Relaxed structures: Fd-3m LaRu2(111) on P3121 AlPO4(0001)

3 cells of LaRu2(111) on 4 of AlPO4(0001), with [11-2] along [11-20]; the film is strained by +4.3% and +4.3% in the plane and −6.3% along its normal. The learned potential PET-MAD placed the film on the substrate, for up to three pairs of terminations. DFT then relaxed up to 6 Å on each side of the interface, with the rest of the substrate held and the rest of the film rigid, and the same atoms of each slab alone.

The interface (24 Al, 18 La, 96 O, 24 P and 36 Ru atoms), relaxed in r2SCAN+rVV10:
198
Lattice="-9.7838 0 0 4.8919 -8.473 0 0 0 48" pbc="T T F"
O -2.361 -8.274 6.989
O -4.807 -4.038 6.989
O 2.926 -8.211 7.247
O 0.48 -3.975 7.247
Al 4.187 -7.574 8.332
O -1.262 -5.642 8.342
P -5.176 -4.503 8.313
Al 1.741 -3.338 8.332
O -3.708 -1.406 8.342
P -7.622 -0.267 8.313
O -5.957 -5.863 8.372
P -0.474 -4.415 8.403
O -8.403 -1.627 8.372
P -2.92 -0.179 8.403
O -3.867 -7.634 8.941
O 1.276 -7.395 8.948
O -6.313 -3.398 8.941
O -1.17 -3.158 8.948
O -4.122 -4.649 9.436
O -6.567 -0.412 9.436
O 0.852 -4.548 9.48
O -1.594 -0.312 9.48
Al -3.585 -6.176 10.123
Al -6.031 -1.939 10.123
Al 1.243 -6.166 10.167
Al -1.204 -1.93 10.167
O -2.103 -5.99 10.956
O 2.772 -5.958 10.964
O -4.549 -1.753 10.956
O 0.326 -1.721 10.964
O -4.697 -6.685 11.396
O -7.143 -2.449 11.396
O 0.216 -6.67 11.469
O -2.23 -2.434 11.469
P -1.178 -6.508 12.048
P 3.709 -6.5 12.036
P -3.624 -2.271 12.048
P 1.263 -2.264 12.036
O -1.656 -7.855 12.57
O 3.236 -7.855 12.57
O -4.102 -3.619 12.57
O 0.79 -3.619 12.57
O -6.046 -5.511 13.204
O -1.154 -5.511 13.204
O -8.492 -1.275 13.204
O -3.6 -1.275 13.204
Al -5.081 -4.237 13.873
Al -0.189 -4.237 13.873
Al -7.526 0 13.873
Al -2.635 0 13.873
O -3.6 -7.198 14.542
O 1.292 -7.198 14.542
O -6.046 -2.962 14.542
O -1.154 -2.962 14.542
O -4.102 -4.854 15.176
O 0.79 -4.854 15.176
O -6.548 -0.618 15.176
O -1.656 -0.618 15.176
P -3.573 -6.189 15.687
P 1.319 -6.189 15.687
P -6.019 -1.952 15.687
P -1.127 -1.952 15.687
O -2.153 -5.979 16.198
O 2.739 -5.979 16.198
O -4.599 -1.743 16.198
O 0.293 -1.743 16.198
O -4.434 -6.717 16.832
O 0.458 -6.717 16.832
O -6.88 -2.48 16.832
O -1.988 -2.48 16.832
Al -1.129 -6.518 17.501
Al 3.763 -6.518 17.501
Al -3.575 -2.282 17.501
Al 1.317 -2.282 17.501
O -1.75 -7.992 18.17
O 3.142 -7.992 18.17
O -4.196 -3.755 18.17
O 0.696 -3.755 18.17
O -5.975 -5.362 18.803
O -1.083 -5.362 18.803
O -8.421 -1.125 18.803
O -3.529 -1.125 18.803
P -5.083 -4.237 19.315
P -0.191 -4.237 19.315
P -7.529 0 19.315
P -2.638 0 19.315
O -3.529 -7.348 19.826
O 1.363 -7.348 19.826
O -5.975 -3.111 19.826
O -1.083 -3.111 19.826
O -4.196 -4.718 20.459
O 0.696 -4.718 20.459
O -6.642 -0.481 20.459
O -1.75 -0.481 20.459
Al -3.575 -6.191 21.128
Al 1.317 -6.191 21.128
Al -6.021 -1.955 21.128
Al -1.129 -1.955 21.128
O -1.988 -5.993 21.797
O 2.904 -5.993 21.797
O -4.434 -1.756 21.797
O 0.458 -1.756 21.797
O -4.599 -6.73 22.431
O 0.293 -6.73 22.431
O -7.045 -2.494 22.431
O -2.153 -2.494 22.431
P -3.567 -2.265 22.949
P -6.013 -6.481 22.965
P -1.123 -6.51 22.951
P -8.462 -2.251 22.954
O -1.615 -7.856 23.486
O -4.053 -3.61 23.49
O 0.761 -3.557 23.515
O 3.245 -7.791 23.559
O -1.168 -5.477 24.074
O -6.042 -5.42 24.066
O -8.491 -1.199 24.059
O -3.604 -1.222 24.059
Al -2.657 -8.408 24.763
Al 2.179 -8.414 24.799
Al -5.088 -4.154 24.772
Al -0.291 -4.154 24.771
O -3.536 -7.007 25.308
O -5.938 -2.743 25.335
O 1.158 -7.139 25.415
O -1.389 -2.971 25.445
O 0.722 -4.747 26.07
O -4.347 -4.839 26.232
O -6.804 -0.562 26.235
O -1.899 -0.623 26.216
P -3.58 -6.158 26.587
P 1.176 -6.11 26.564
P -1.216 -1.976 26.604
P -5.924 -1.824 26.575
O 0.241 -1.723 26.884
O -2.174 -5.763 27.047
O -4.551 -1.366 26.971
O 2.553 -6.087 27.198
O -4.333 -6.87 27.698
O 0.199 -6.641 27.654
O -6.66 -2.534 27.717
O -1.955 -2.441 27.876
Al -1.238 -6.014 28.585
La -5.773 -4.767 28.606
La -8.252 -0.756 28.566
La -3.211 -0.079 28.558
Al -1.726 -2.923 29.686
Ru -2.119 -7.304 30.617
Ru -1.111 -5.016 30.846
Ru 1.279 -4.798 30.752
Ru 3.16 -6.204 30.894
Ru -3.667 -1.739 30.939
Ru -5.973 -0.959 30.909
Ru -1.552 -0.595 30.882
Ru -4.502 -7.452 30.957
Ru -6.64 -3.276 30.983
La -3.991 -4.636 32.231
La 0.851 -1.933 32.285
La 0.933 -7.478 32.436
Ru 4.288 -7.534 33.162
Ru -0.666 -4.677 33.235
Ru -5.624 -1.802 33.161
La -2.324 -7.524 33.566
La 2.619 -4.693 33.612
La -2.327 -1.899 33.609
Ru 2.587 -7.568 35.1
Ru 0.165 -6.183 35.084
Ru -4.733 -6.149 35.108
Ru -2.305 -4.743 35.1
Ru -4.727 -3.358 35.084
Ru 0.159 -3.325 35.108
Ru -7.197 -1.919 35.1
Ru -4.733 -0.5 35.108
Ru 0.165 -0.534 35.084
La -2.289 -7.573 36.751
La 2.603 -4.749 36.751
La -2.289 -1.925 36.751
Ru 0.978 -7.578 37.098
Ru -3.914 -4.754 37.098
Ru 0.978 -1.929 37.098
La 4.239 -7.579 37.666
La -0.653 -4.755 37.666
La -5.545 -1.93 37.666
Ru -0.484 -7.564 39.415
Ru 1.712 -6.293 39.419
Ru -3.179 -6.019 39.417
Ru -5.375 -4.74 39.415
Ru -3.18 -3.469 39.419
Ru 1.712 -3.194 39.417
Ru -0.484 -1.916 39.415
Ru -8.072 -0.644 39.419
Ru -3.179 -0.37 39.417
Ru -2.27 -7.563 40.993
La 4.245 -7.567 41.003
La -0.647 -4.743 41.003
Ru 2.622 -4.739 40.993
La -5.539 -1.919 41.003
Ru -2.27 -1.915 40.993

The strained slab of Fd-3m LaRu2(111) alone (18 La and 36 Ru atoms), relaxed in r2SCAN+rVV10:
54
Lattice="-9.7838 0 0 4.8919 -8.473 0 0 0 25.6" pbc="T T F"
La -7.255 -2.303 6.923
La -4.204 -6.12 7.065
La -3.175 -0.331 7.098
Ru -3.938 -2.712 8.539
Ru -3.713 -7.958 8.633
Ru 1.278 -5.4 8.609
Ru -1.798 -3.733 8.571
Ru 3.315 -6.76 8.736
Ru -1.143 -6.208 8.697
Ru -6.306 -3.859 8.708
Ru -1.274 -1.092 8.657
Ru -6.202 -0.911 8.718
La 0.909 -2.437 10.119
La 0.953 -8.092 10.264
La -3.974 -5.231 10.282
Ru 4.184 -8.098 10.748
Ru -0.721 -5.263 10.787
Ru -5.645 -2.381 10.788
La -2.354 -8.017 11.268
La 2.536 -5.204 11.318
La -2.343 -2.395 11.275
Ru 2.545 -7.976 12.79
Ru -4.775 -6.557 12.798
Ru 0.123 -6.591 12.774
Ru -2.347 -5.152 12.79
Ru -4.769 -3.766 12.774
Ru 0.117 -3.733 12.798
Ru -7.239 -2.327 12.79
Ru -4.775 -0.908 12.798
Ru 0.123 -0.942 12.774
La -2.33 -7.981 14.441
La 2.562 -5.157 14.441
La -2.33 -2.333 14.441
Ru 0.936 -7.986 14.788
Ru -3.956 -5.162 14.788
Ru 0.936 -2.338 14.788
La 4.197 -7.987 15.356
La -0.695 -5.163 15.356
La -5.587 -2.339 15.356
Ru -0.525 -7.973 17.105
Ru 1.67 -6.701 17.109
Ru -3.221 -6.427 17.107
Ru -5.417 -5.148 17.105
Ru -3.222 -3.877 17.109
Ru 1.671 -3.603 17.107
Ru -0.525 -2.324 17.105
Ru -8.114 -1.052 17.109
Ru -3.221 -0.778 17.107
Ru -2.312 -7.971 18.683
La 4.203 -7.975 18.693
La -0.689 -5.151 18.693
Ru 2.58 -5.147 18.683
La -5.581 -2.327 18.693
Ru -2.312 -2.323 18.683

The strained slab of Fd-3m LaRu2(111) alone (18 La and 36 Ru atoms), relaxed in r2SCAN+rVV10:
54
Lattice="-9.7838 0 0 4.8919 -8.473 0 0 0 25.6" pbc="T T F"
La 1.519 -7.893 7.115
Ru -6.651 -5.095 7.144
La -3.372 -5.081 7.117
Ru -1.757 -2.263 7.147
La -8.27 -2.245 7.117
Ru -1.752 -7.914 7.151
Ru -3.552 -7.921 8.714
Ru -5.763 -6.646 8.716
Ru -0.857 -6.354 8.727
Ru 1.34 -5.097 8.711
Ru -0.867 -3.818 8.717
Ru -5.75 -3.536 8.719
Ru -3.553 -2.276 8.711
Ru -5.761 -1.001 8.718
Ru -0.858 -0.708 8.725
La 1.495 -7.917 10.421
La -3.392 -5.085 10.427
La -8.287 -2.261 10.426
Ru -5.015 -7.887 11.053
Ru -0.118 -5.067 11.053
Ru -5.013 -2.242 11.051
La -1.763 -7.906 11.388
La -6.652 -5.08 11.385
La -1.761 -2.257 11.386
Ru 3.123 -7.867 12.947
Ru -1.769 -5.042 12.947
Ru -6.661 -2.218 12.947
Ru 0.712 -6.462 12.963
Ru -4.184 -6.443 12.97
Ru -4.18 -3.637 12.963
Ru 0.708 -3.618 12.97
Ru -9.072 -0.813 12.963
Ru -4.184 -0.794 12.97
La -1.696 -7.764 14.51
La -6.588 -4.94 14.51
La -1.696 -2.116 14.51
Ru 1.589 -7.715 15.087
Ru -3.303 -4.891 15.087
Ru -8.195 -2.067 15.087
La -4.978 -7.789 15.483
La -0.086 -4.964 15.483
La -4.978 -2.14 15.483
Ru 2.283 -6.515 17.058
Ru -2.609 -3.69 17.058
Ru -7.501 -0.866 17.058
Ru -0.206 -8.194 17.198
Ru -2.821 -6.702 17.194
Ru -5.098 -5.37 17.198
Ru 2.071 -3.878 17.194
Ru -0.206 -2.546 17.198
Ru -2.821 -1.054 17.194
La -0.685 -6.027 18.607
La -5.577 -3.202 18.607
La -0.685 -0.378 18.607
